Relaxed structures from a DFT study of Ta on Mo's site at the 1/2⟨111⟩ screw dislocation in Mo (Im-3m)

They can include metastable forms and reference structures, such as a clean host or a free molecule. Learned potentials proposed many of the starting structures, and made any amorphous part.

The defect in the dipole's cell (Mo692Ta), relaxed in PBEsol with the first 510 atoms held:
693
Lattice="26.8772 -24.396 1.3538 26.8772 24.396 -1.3538 0 0 8.1315" pbc="T T T"
Mo 27.551 21.079 -1.038
Mo 37.763 12.198 -0.619
Mo 14.741 12.197 -0.55
Mo 18.612 9.994 -0.378
Mo 33.944 9.976 -0.445
Mo 18.611 14.401 -0.379
Mo 33.944 14.419 -0.445
Mo 18.619 5.584 -0.28
Mo 22.465 7.778 -0.258
Mo 30.125 7.75 -0.296
Mo 26.304 9.98 -0.275
Mo 22.466 12.197 -0.3
Mo 30.128 12.197 -0.337
Mo 26.304 14.414 -0.275
Mo 22.464 16.616 -0.258
Mo 30.125 16.645 -0.294
Mo 30.104 3.303 -0.164
Mo 26.291 5.543 -0.197
Mo 26.291 18.851 -0.195
Mo 30.104 21.093 -0.162
Mo 18.591 1.157 -0.052
Mo 9.552 3.385 -0.087
Mo 22.445 3.35 -0.132
Mo 44.13 5.527 -0.096
Mo 26.25 1.105 -0.048
Mo 26.25 23.29 -0.046
Mo 40.315 3.336 0.076
Mo 9.573 7.785 0.066
Mo 33.864 -3.379 0.217
Mo 18.54 -3.298 0.217
Mo 37.721 -1.165 0.218
Mo 14.756 -1.093 0.219
Mo 40.31 7.77 0.152
Mo 46.767 -3.369 0.291
Mo 13.46 5.582 0.335
Mo 13.452 9.99 0.295
Mo 36.489 9.981 0.348
Mo 36.489 14.414 0.348
Mo 42.921 -1.168 0.367
Mo 4.481 -1.073 0.375
Mo 50.574 -1.123 0.409
Mo 36.49 5.544 0.408
Mo 14.707 -5.544 0.492
Mo 46.715 1.072 0.525
Mo 8.275 1.167 0.533
Mo 17.328 7.789 0.514
Mo 32.672 7.75 0.537
Mo 17.321 12.197 0.467
Mo 32.672 12.197 0.495
Mo 32.671 16.646 0.538
Mo 37.745 -9.991 0.606
Mo 37.737 -5.582 0.565
Mo 21.183 9.991 0.593
Mo 28.854 9.975 0.601
Mo 25.027 12.197 0.622
Mo 21.183 14.403 0.593
Mo 28.854 14.42 0.602
Mo 10.887 -7.77 0.749
Mo 36.44 1.092 0.681
Mo 13.476 1.164 0.683
Mo 32.656 3.297 0.683
Mo 17.332 3.379 0.684
Mo 28.844 5.531 0.683
Mo 21.181 5.573 0.682
Mo 25.023 7.767 0.661
Mo 25.022 16.627 0.661
Mo 21.18 18.821 0.681
Mo 28.843 18.864 0.685
Mo 41.624 -7.786 0.834
Mo 10.882 -3.336 0.824
Mo 28.804 1.088 0.845
Mo 24.998 3.333 0.777
Mo 42.866 3.307 0.773
Mo 8.274 5.585 0.841
Mo 24.997 21.062 0.779
Mo 24.946 -1.106 0.948
Mo 21.143 1.14 0.86
Mo 42.856 7.758 0.922
Mo 7.066 -5.528 0.996
Mo 41.644 -3.385 0.987
Mo 32.605 -1.158 0.952
Mo 17.288 -1.068 1.019
Mo 45.495 -5.585 1.072
Mo 39.037 1.108 1.125
Mo 12.16 3.405 1.129
Mo 39.036 5.555 1.128
Mo 12.16 7.783 1.13
Mo 39.037 9.986 1.128
Mo 49.321 -3.351 1.222
Mo 7.031 -1.067 1.238
Mo 17.254 -5.528 1.26
Mo 36.428 -3.385 1.264
Mo 45.468 -1.158 1.301
Mo 35.217 7.758 1.334
Mo 16.033 9.992 1.327
Mo 35.216 12.198 1.302
Mo 16.033 14.403 1.326
Mo 35.217 16.638 1.335
Mo 36.449 -7.785 1.418
Mo 13.438 -3.337 1.432
Mo 3.176 1.141 1.397
Mo 49.269 1.088 1.41
Mo 16.046 5.584 1.418
Mo 31.4 9.973 1.448
Mo 31.4 14.422 1.449
Mo 13.434 -12.198 1.52
Mo 13.433 -7.771 1.506
Mo 35.207 3.307 1.482
Mo 31.394 5.524 1.536
Mo 19.9 7.787 1.502
Mo 23.747 9.985 1.53
Mo 19.897 12.197 1.456
Mo 27.58 12.197 1.513
Mo 23.747 14.409 1.53
Mo 19.899 16.607 1.502
Mo 31.394 18.871 1.538
Mo 40.328 -9.991 1.648
Mo 41.633 1.091 1.572
Mo 10.846 1.166 1.581
Mo 45.417 3.297 1.571
Mo 6.988 3.379 1.576
Mo 19.891 3.368 1.649
Mo 23.737 5.558 1.61
Mo 27.576 7.757 1.552
Mo 27.576 16.637 1.553
Mo 23.736 18.836 1.611
Mo 40.336 -5.583 1.687
Mo 31.358 1.073 1.729
Mo 16.045 1.166 1.726
Mo 27.551 3.316 1.671
Mo 27.551 21.079 1.672
Mo 27.5 -23.273 1.845
Mo 9.613 -5.544 1.763
Mo 27.5 -1.123 1.845
Mo 23.697 1.122 1.766
Mo 41.583 5.543 1.848
Mo 44.204 -7.79 1.866
Mo 35.151 -1.167 1.885
Mo 19.838 -1.074 1.882
Mo 10.861 5.582 1.923
Mo 41.585 9.981 1.909
Mo 44.208 -3.379 2.035
Mo 5.78 -3.297 2.04
Mo 40.35 -1.167 2.029
Mo 9.564 -1.092 2.039
Mo 15.989 -3.308 2.129
Mo 37.763 7.77 2.105
Mo 37.763 12.198 2.091
Mo 35.15 -5.585 2.193
Mo 1.927 -1.089 2.201
Mo 48.02 -1.142 2.214
Mo 37.759 3.336 2.178
Mo 14.747 7.785 2.193
Mo 14.741 12.197 2.161
Mo 15.98 -7.759 2.277
Mo 51.823 1.105 2.303
Mo 5.729 1.157 2.31
Mo 14.768 3.384 2.347
Mo 18.612 9.994 2.332
Mo 33.944 9.976 2.265
Mo 18.611 14.401 2.332
Mo 33.944 14.419 2.266
Mo 44.165 1.067 2.373
Mo 33.943 5.527 2.351
Mo 18.619 5.584 2.431
Mo 30.125 7.75 2.415
Mo 26.304 9.98 2.436
Mo 22.466 12.197 2.411
Mo 30.128 12.197 2.373
Mo 26.304 14.414 2.436
Mo 30.125 16.645 2.417
Mo 39.037 -12.198 2.483
Mo 12.16 -9.986 2.483
Mo 39.036 -7.784 2.481
Mo 12.16 -5.555 2.483
Mo 39.037 -3.406 2.482
Mo 12.159 -1.109 2.486
Mo 30.104 3.303 2.546
Mo 26.291 5.543 2.514
Mo 22.465 7.778 2.452
Mo 22.464 16.616 2.452
Mo 26.291 18.851 2.515
Mo 30.104 21.093 2.549
Mo 33.908 1.067 2.592
Mo 9.552 3.385 2.624
Mo 22.445 3.35 2.579
Mo 44.13 5.527 2.615
Mo 26.25 1.105 2.663
Mo 18.591 1.157 2.659
Mo 26.25 23.29 2.665
Mo 42.922 -5.586 2.769
Mo 8.331 -3.307 2.838
Mo 22.392 -1.089 2.766
Mo 30.053 -1.141 2.751
Mo 40.315 3.336 2.786
Mo 9.573 7.785 2.777
Mo 33.864 -3.379 2.928
Mo 18.54 -3.298 2.928
Mo 37.721 -1.165 2.929
Mo 14.756 -1.093 2.93
Mo 40.31 7.77 2.862
Mo 46.767 -3.369 3.001
Mo 13.46 5.582 3.046
Mo 13.452 9.99 3.005
Mo 42.921 -1.168 3.078
Mo 4.481 -1.073 3.086
Mo 50.574 -1.123 3.12
Mo 36.49 5.544 3.118
Mo 36.489 9.981 3.058
Mo 36.489 14.414 3.059
Mo 14.707 -5.544 3.203
Mo 46.715 1.072 3.236
Mo 8.275 1.167 3.243
Mo 17.328 7.789 3.224
Mo 32.672 7.75 3.247
Mo 17.321 12.197 3.178
Mo 32.672 12.197 3.205
Mo 32.671 16.646 3.249
Mo 37.745 -14.406 3.317
Mo 14.708 -9.982 3.263
Mo 37.745 -9.991 3.316
Mo 37.737 -5.582 3.276
Mo 21.183 9.991 3.303
Mo 28.854 9.975 3.312
Mo 25.027 12.197 3.332
Mo 21.183 14.403 3.303
Mo 28.854 14.42 3.313
Mo 36.441 1.092 3.392
Mo 13.476 1.164 3.394
Mo 32.656 3.297 3.394
Mo 17.332 3.379 3.394
Mo 28.844 5.531 3.393
Mo 21.181 5.573 3.393
Mo 25.023 7.767 3.371
Mo 25.022 16.627 3.372
Mo 21.18 18.821 3.392
Mo 28.844 18.864 3.396
Mo 10.887 -7.77 3.459
Mo 41.624 -7.786 3.545
Mo 10.882 -3.336 3.535
Mo 24.998 3.333 3.488
Mo 42.866 3.307 3.483
Mo 24.997 21.062 3.489
Mo 21.143 1.14 3.571
Mo 28.804 1.088 3.556
Mo 8.274 5.585 3.552
Mo 42.856 7.758 3.633
Mo 7.066 -5.528 3.707
Mo 41.644 -3.385 3.697
Mo 32.605 -1.158 3.663
Mo 17.288 -1.068 3.73
Mo 24.946 -1.106 3.658
Mo 45.495 -5.585 3.782
Mo 39.037 1.108 3.835
Mo 12.16 3.405 3.839
Mo 39.036 5.555 3.839
Mo 12.16 7.783 3.84
Mo 39.037 9.986 3.839
Mo 49.321 -3.351 3.932
Mo 7.031 -1.067 3.949
Mo 17.254 -5.528 3.97
Mo 36.429 -3.385 3.975
Mo 45.468 -1.158 4.011
Mo 35.217 7.758 4.045
Mo 16.033 9.992 4.037
Mo 35.216 12.198 4.013
Mo 16.033 14.403 4.036
Mo 35.217 16.638 4.045
Mo 36.449 -7.785 4.129
Mo 13.438 -3.337 4.143
Mo 3.176 1.141 4.108
Mo 49.269 1.088 4.12
Mo 16.046 5.584 4.129
Mo 13.434 -12.198 4.23
Mo 13.433 -7.771 4.217
Mo 35.207 3.307 4.193
Mo 31.394 5.524 4.246
Mo 19.9 7.787 4.213
Mo 23.747 9.985 4.24
Mo 31.4 9.973 4.158
Mo 19.897 12.197 4.166
Mo 27.58 12.197 4.223
Mo 23.747 14.409 4.24
Mo 31.4 14.422 4.159
Mo 19.899 16.607 4.212
Mo 31.394 18.871 4.248
Mo 41.633 1.091 4.283
Mo 10.846 1.166 4.292
Mo 45.417 3.297 4.281
Mo 6.988 3.379 4.286
Mo 23.737 5.558 4.321
Mo 27.576 7.757 4.262
Mo 27.576 16.637 4.264
Mo 23.736 18.836 4.321
Mo 40.328 -9.991 4.359
Mo 40.336 -5.583 4.398
Mo 31.358 1.073 4.439
Mo 16.045 1.166 4.437
Mo 27.551 3.316 4.381
Mo 19.891 3.368 4.359
Mo 27.551 21.079 4.383
Mo 9.613 -5.544 4.473
Mo 23.697 1.122 4.476
Mo 27.5 -23.273 4.556
Mo 44.204 -7.79 4.576
Mo 35.151 -1.167 4.596
Mo 19.838 -1.074 4.593
Mo 27.5 -1.123 4.556
Mo 41.583 5.543 4.558
Mo 10.861 5.582 4.634
Mo 41.585 9.981 4.619
Mo 44.209 -3.379 4.746
Mo 40.351 -1.167 4.739
Mo 9.564 -1.092 4.749
Mo 5.78 -3.298 4.751
Mo 15.989 -3.308 4.839
Mo 37.763 7.77 4.815
Mo 37.763 12.198 4.802
Mo 35.15 -5.585 4.903
Mo 1.927 -1.089 4.911
Mo 48.02 -1.142 4.924
Mo 37.759 3.336 4.889
Mo 14.747 7.785 4.903
Mo 14.741 12.197 4.871
Mo 15.98 -7.759 4.987
Mo 51.823 1.105 5.013
Mo 5.729 1.157 5.021
Mo 18.612 9.994 5.043
Mo 33.944 9.976 4.976
Mo 18.611 14.401 5.042
Mo 33.944 14.419 4.976
Mo 44.165 1.067 5.083
Mo 14.768 3.384 5.058
Mo 33.943 5.527 5.062
Mo 18.619 5.584 5.141
Mo 30.125 7.75 5.125
Mo 26.304 9.98 5.146
Mo 22.466 12.197 5.121
Mo 30.128 12.197 5.084
Mo 26.304 14.414 5.146
Mo 30.125 16.645 5.127
Mo 39.037 -12.198 5.193
Mo 12.16 -9.986 5.193
Mo 39.036 -7.784 5.192
Mo 12.16 -5.555 5.193
Mo 39.037 -3.406 5.193
Mo 12.159 -1.109 5.196
Mo 26.291 5.543 5.224
Mo 22.465 7.778 5.163
Mo 22.464 16.616 5.163
Mo 26.291 18.851 5.226
Mo 33.908 1.067 5.302
Mo 30.104 3.303 5.257
Mo 9.552 3.385 5.334
Mo 22.445 3.35 5.289
Mo 44.13 5.527 5.325
Mo 30.104 21.093 5.259
Mo 26.25 1.105 5.373
Mo 18.591 1.157 5.369
Mo 26.25 23.29 5.375
Mo 42.922 -5.586 5.48
Mo 8.331 -3.307 5.549
Mo 22.392 -1.089 5.476
Mo 30.053 -1.141 5.462
Mo 40.315 3.336 5.497
Mo 9.573 7.785 5.487
Mo 33.864 -3.379 5.638
Mo 18.54 -3.298 5.638
Mo 37.721 -1.164 5.639
Mo 14.756 -1.093 5.64
Mo 40.31 7.77 5.573
Mo 46.767 -3.369 5.712
Mo 13.452 9.99 5.716
Mo 42.921 -1.168 5.788
Mo 4.481 -1.073 5.796
Mo 50.574 -1.123 5.83
Mo 36.49 5.544 5.829
Mo 13.46 5.582 5.756
Mo 36.489 9.981 5.769
Mo 36.489 14.414 5.769
Mo 14.707 -5.544 5.913
Mo 46.715 1.072 5.946
Mo 17.328 7.789 5.935
Mo 17.321 12.197 5.888
Mo 32.672 12.197 5.916
Mo 37.745 -14.406 6.027
Mo 14.708 -9.982 5.973
Mo 37.745 -9.991 6.027
Mo 37.737 -5.582 5.986
Mo 8.275 1.167 5.954
Mo 32.672 7.75 5.958
Mo 21.183 9.991 6.014
Mo 28.854 9.975 6.022
Mo 25.027 12.197 6.043
Mo 21.183 14.403 6.014
Mo 28.854 14.42 6.024
Mo 32.671 16.646 5.96
Mo 36.44 1.092 6.102
Mo 13.476 1.164 6.105
Mo 32.656 3.297 6.104
Mo 17.332 3.379 6.105
Mo 28.844 5.531 6.104
Mo 21.181 5.573 6.103
Mo 25.023 7.767 6.082
Mo 25.022 16.627 6.083
Mo 21.18 18.821 6.103
Mo 28.844 18.864 6.107
Mo 10.887 -7.77 6.17
Mo 10.882 -3.336 6.245
Mo 24.998 3.333 6.198
Mo 42.866 3.307 6.194
Mo 24.997 21.062 6.2
Mo 41.624 -7.786 6.255
Mo 21.143 1.14 6.281
Mo 28.804 1.088 6.266
Mo 8.274 5.585 6.262
Mo 42.856 7.758 6.343
Mo 7.066 -5.528 6.417
Mo 41.644 -3.385 6.408
Mo 32.605 -1.158 6.374
Mo 17.288 -1.068 6.44
Mo 24.946 -1.106 6.369
Mo 45.495 -5.585 6.493
Mo 39.037 1.108 6.546
Mo 39.036 5.555 6.55
Mo 39.037 9.986 6.549
Mo 49.321 -3.351 6.643
Mo 12.16 3.405 6.55
Mo 12.16 7.783 6.551
Mo 17.254 -5.528 6.681
Mo 36.428 -3.385 6.685
Mo 45.468 -1.158 6.722
Mo 7.031 -1.067 6.659
Mo 16.033 9.992 6.748
Mo 35.216 12.198 6.724
Mo 16.033 14.403 6.747
Mo 36.449 -7.785 6.839
Mo 3.176 1.141 6.819
Mo 49.269 1.088 6.83
Mo 16.046 5.584 6.839
Mo 35.217 7.758 6.756
Mo 35.217 16.638 6.756
Mo 13.434 -12.198 6.941
Mo 13.433 -7.771 6.927
Mo 13.438 -3.337 6.854
Mo 35.207 3.307 6.903
Mo 19.9 7.787 6.924
Mo 31.4 9.973 6.869
Mo 19.897 12.197 6.877
Mo 27.58 12.197 6.934
Mo 31.4 14.422 6.87
Mo 19.899 16.607 6.923
Mo 41.633 1.091 6.994
Mo 10.846 1.166 7.003
Mo 45.417 3.297 6.992
Mo 6.988 3.379 6.997
Mo 31.394 5.524 6.957
Mo 23.737 5.558 7.032
Mo 27.576 7.757 6.973
Mo 23.747 9.985 6.951
Mo 23.747 14.409 6.951
Mo 27.576 16.637 6.974
Mo 23.736 18.836 7.032
Mo 31.394 18.871 6.959
Mo 40.328 -9.991 7.069
Mo 40.336 -5.583 7.108
Mo 31.358 1.073 7.149
Mo 16.045 1.166 7.148
Mo 27.551 3.316 7.092
Mo 19.891 3.368 7.07
Mo 9.613 -5.544 7.184
Mo 23.697 1.122 7.187
Mo 27.5 -23.273 7.266
Mo 44.204 -7.79 7.287
Mo 35.152 -1.167 7.306
Mo 19.838 -1.074 7.304
Mo 27.5 -1.123 7.266
Mo 41.583 5.543 7.269
Mo 10.861 5.582 7.345
Mo 41.585 9.981 7.329
Mo 40.351 -1.167 7.449
Mo 44.209 -3.379 7.457
Mo 5.78 -3.297 7.462
Mo 15.989 -3.308 7.55
Mo 9.564 -1.092 7.46
Mo 37.763 7.77 7.526
Mo 35.15 -5.585 7.614
Mo 1.927 -1.089 7.622
Mo 48.02 -1.142 7.634
Mo 37.759 3.336 7.599
Mo 14.747 7.785 7.614
Mo 15.98 -7.759 7.698
Mo 51.823 1.105 7.724
Mo 5.729 1.157 7.732
Mo 44.165 1.067 7.793
Mo 14.768 3.384 7.769
Mo 33.943 5.527 7.772
Mo 39.037 -12.198 7.903
Mo 12.16 -9.986 7.904
Mo 39.036 -7.784 7.902
Mo 12.16 -5.555 7.904
Mo 39.037 -3.406 7.904
Mo 12.159 -1.109 7.907
Mo 33.908 1.067 8.012
Mo 42.922 -5.586 8.191
Mo 22.392 -1.089 8.187
Mo 30.053 -1.141 8.172
Mo 8.33 -3.307 8.26
Mo 37.745 -14.406 8.737
Mo 14.708 -9.982 8.684
Mo 4.43 3.367 0.609
Mo 46.679 5.523 0.719
Mo 28.752 -3.349 1.032
Mo 24.905 -18.855 1.095
Mo 24.905 -5.542 1.096
Mo 21.092 -3.304 1.065
Mo 32.579 -18.812 1.182
Mo 21.07 -16.648 1.193
Mo 28.733 -16.617 1.159
Mo 24.891 -14.42 1.17
Mo 21.068 -12.198 1.238
Mo 28.736 -12.198 1.195
Mo 24.891 -9.976 1.171
Mo 28.732 -7.779 1.159
Mo 21.07 -7.749 1.195
Mo 32.579 -5.583 1.18
Mo 17.252 -14.42 1.345
Mo 32.588 -14.403 1.278
Mo 17.252 -9.977 1.346
Mo 32.588 -9.994 1.277
Mo 36.456 -12.198 1.45
Mo 23.645 -21.081 1.938
Mo 23.645 -3.316 1.94
Mo 27.461 -18.839 1.999
Mo 27.46 -5.558 2
Mo 31.306 -3.368 1.962
Mo 23.619 -16.643 2.054
Mo 31.298 -16.609 2.109
Mo 27.46 -14.427 2.072
Mo 23.596 -12.198 2.09
Mo 27.459 -9.969 2.072
Mo 23.619 -7.754 2.056
Mo 31.298 -7.786 2.108
Mo 19.802 -5.524 2.075
Mo 19.795 -14.423 2.162
Mo 31.305 -12.198 2.151
Mo 19.795 -9.974 2.163
Mo 35.165 -14.404 2.285
Mo 15.98 -12.198 2.309
Mo 35.165 -9.993 2.284
Mo 47.969 3.301 2.418
Mo 26.199 -21.064 2.832
Mo 26.198 -3.332 2.833
Mo 22.353 -18.866 2.925
Mo 30.017 -18.822 2.929
Mo 26.174 -16.635 2.948
Mo 26.174 -7.761 2.949
Mo 30.016 -5.573 2.928
Mo 22.352 -5.531 2.927
Mo 22.337 -14.424 3.008
Mo 30.019 -14.408 3.017
Ta 26.171 -12.198 2.988
Mo 22.338 -9.973 3.009
Mo 30.019 -9.989 3.017
Mo 18.524 -16.647 3.072
Mo 33.871 -16.607 3.098
Mo 18.524 -12.198 3.116
Mo 33.876 -12.198 3.143
Mo 18.524 -7.75 3.074
Mo 33.87 -7.789 3.097
Mo 4.43 3.368 3.32
Mo 46.679 5.524 3.429
Mo 28.753 -21.046 3.743
Mo 28.752 -3.349 3.743
Mo 24.905 -18.854 3.805
Mo 24.905 -5.543 3.807
Mo 21.091 -3.303 3.775
Mo 32.579 -18.812 3.892
Mo 21.07 -16.647 3.904
Mo 28.735 -16.621 3.87
Mo 24.883 -14.433 3.891
Mo 21.064 -12.198 3.95
Mo 28.751 -12.198 3.917
Mo 24.883 -9.963 3.891
Mo 28.735 -7.775 3.871
Mo 21.071 -7.749 3.906
Mo 32.578 -5.583 3.89
Mo 32.587 -14.403 3.988
Mo 32.587 -9.994 3.988
Mo 17.252 -14.42 4.055
Mo 17.252 -9.977 4.056
Mo 36.457 -12.198 4.16
Mo 23.645 -21.081 4.648
Mo 27.461 -18.84 4.71
Mo 27.461 -5.557 4.711
Mo 31.306 -3.368 4.673
Mo 23.645 -3.316 4.65
Mo 23.621 -16.639 4.766
Mo 31.299 -16.61 4.819
Mo 27.453 -14.414 4.794
Mo 23.611 -12.198 4.811
Mo 27.453 -9.982 4.794
Mo 23.621 -7.758 4.768
Mo 31.299 -7.786 4.819
Mo 19.802 -5.524 4.785
Mo 19.794 -14.423 4.872
Mo 31.3 -12.198 4.862
Mo 19.795 -9.973 4.873
Mo 35.165 -14.404 4.995
Mo 15.98 -12.198 5.019
Mo 35.165 -9.993 4.994
Mo 47.969 3.302 5.129
Mo 26.199 -21.064 5.542
Mo 26.198 -3.332 5.544
Mo 22.351 -18.868 5.636
Mo 30.018 -18.824 5.64
Mo 30.017 -5.572 5.639
Mo 22.351 -5.529 5.638
Mo 26.176 -16.633 5.661
Mo 22.338 -14.422 5.72
Mo 30.017 -14.408 5.729
Mo 26.17 -12.198 5.72
Mo 22.338 -9.975 5.721
Mo 30.017 -9.988 5.729
Mo 26.176 -7.763 5.662
Mo 18.524 -16.647 5.783
Mo 33.87 -16.607 5.809
Mo 18.523 -12.198 5.826
Mo 33.87 -7.79 5.807
Mo 18.524 -7.75 5.784
Mo 33.879 -12.198 5.853
Mo 4.43 3.368 6.03
Mo 46.679 5.523 6.14
Mo 28.753 -21.047 6.453
Mo 24.905 -18.854 6.515
Mo 24.905 -5.543 6.516
Mo 21.092 -3.304 6.485
Mo 28.752 -3.349 6.453
Mo 32.58 -18.813 6.603
Mo 21.07 -16.647 6.613
Mo 28.735 -16.621 6.58
Mo 24.89 -14.421 6.596
Mo 28.738 -12.198 6.621
Mo 24.889 -9.974 6.596
Mo 28.734 -7.775 6.58
Mo 21.071 -7.749 6.615
Mo 32.579 -5.583 6.601
Mo 32.587 -14.402 6.698
Mo 21.065 -12.198 6.659
Mo 32.587 -9.994 6.697
Mo 17.251 -14.42 6.765
Mo 17.251 -9.977 6.766
Mo 36.457 -12.198 6.871
Mo 23.645 -21.081 7.359
Mo 27.461 -18.839 7.422
Mo 27.461 -5.558 7.422
Mo 31.306 -3.368 7.383
Mo 23.645 -3.315 7.361
Mo 23.619 -16.642 7.476
Mo 31.298 -16.61 7.531
Mo 27.453 -14.416 7.499
Mo 23.609 -12.198 7.516
Mo 27.453 -9.98 7.499
Mo 23.619 -7.754 7.478
Mo 31.298 -7.786 7.53
Mo 19.801 -5.524 7.496
Mo 19.795 -14.423 7.583
Mo 31.304 -12.198 7.573
Mo 19.795 -9.974 7.584
Mo 35.166 -14.404 7.706
Mo 15.98 -12.198 7.73
Mo 35.165 -9.993 7.705
Mo 47.969 3.302 7.84
Mo 26.199 -21.064 8.252
Mo 22.352 -18.867 8.346
Mo 30.018 -18.825 8.35
Mo 30.018 -5.571 8.349
Mo 22.352 -5.53 8.348
Mo 26.198 -3.333 8.254
Mo 26.173 -16.633 8.367
Mo 22.34 -14.425 8.427
Mo 30.019 -14.405 8.436
Mo 26.17 -12.198 8.387
Mo 22.339 -9.972 8.428
Mo 30.019 -9.991 8.436
Mo 26.172 -7.763 8.368
Mo 18.524 -16.647 8.493
Mo 33.87 -16.607 8.519
Mo 18.521 -12.198 8.537
Mo 18.524 -7.75 8.495
Mo 33.87 -7.79 8.517
Mo 33.878 -12.198 8.563
Mo 28.753 -21.046 9.164
